Crystal record: Y4Fe4InGa (C2/m)

Y4Fe4InGa was built from Y2Fe2In (Cmmm; itself a constructed crystal) by replacing 50% of the In by Ga in an ordered pattern.

The DFT code relaxed the cell in r2SCAN, with the DFT code's soft PAW datasets, plane waves to 500 eV, Gaussian smearing of 0.1 eV. A copy was also relaxed with the hybrid HSE06 and PBEsol.

Computing times, on virtual CPUs of a shared AMD EPYC server
Method | k-points | One run
r2SCAN | 6×6×5 | 1.7 min on 1 CPU
PBEsol | 6×6×5 | 56 s on 1 CPU
r2SCAN+rVV10 | 6×6×5 | 62 s on 1 CPU
HSEsol | 6×6×5 | 77 s on 6 CPUs
HSE06 | 6×6×5 | 69 s on 6 CPUs
One run is the wall time to compute the 10-atom cell from scratch, at fixed geometry with those k-points, plus any analysis of its bands, orbitals and charges, which differs between methods.

The properties listed below are for a state with no moment on Fe. HSE06 tends to make a metal's bands too wide and its moments too large, so a GGA is often nearer to measurement. The density of states is a broadened average over interpolated bands, and can be 20% or more from the value at the Fermi level itself.

Property | r2SCAN | HSE06 | PBEsol
Formation energy (eV/atom) | −0.005 | 0.344 | −0.232
Volume per atom (Å³) | 20.00 | 19.94 | 19.37
Bulk modulus (GPa) | 86 | 86 | 90
Density of states within 0.4 eV of E_F (states/eV per atom) | 0.81 | 0.51 | 0.97
Shear modulus (GPa) | 38 | 36 | 41
Debye temperature from elasticity (K) | 301 | 294 | 309

It has no band gap in r2SCAN. It has none in HSEsol or HSE06 either.

At 0 K, PBEsol finds no imaginary vibration at the zone centre, though HSE06 finds it unstable, with imaginary vibration at the zone centre (down to 36i cm⁻¹). Its r2SCAN energy of mixing from Y2Fe2In and Y2Fe2Ga in the Cmmm structure is +9 meV/atom.

data_Y4Fe4InGa
_symmetry_space_group_name_H-M 'C2/m'
_symmetry_Int_Tables_number 12
_cell_length_a 7.36
_cell_length_b 8.299
_cell_length_c 6.795
_cell_angle_alpha 90
_cell_angle_beta 105.42
_cell_angle_gamma 90
loop_
_atom_site_label
_atom_site_fract_x
_atom_site_fract_y
_atom_site_fract_z
Fe1 0.1033 0 0.4184
Fe2 0.3912 0 0.5716
Y1 0.318 0.2506 0.2691
Ga1 0 0 0
In1 0 0.5 0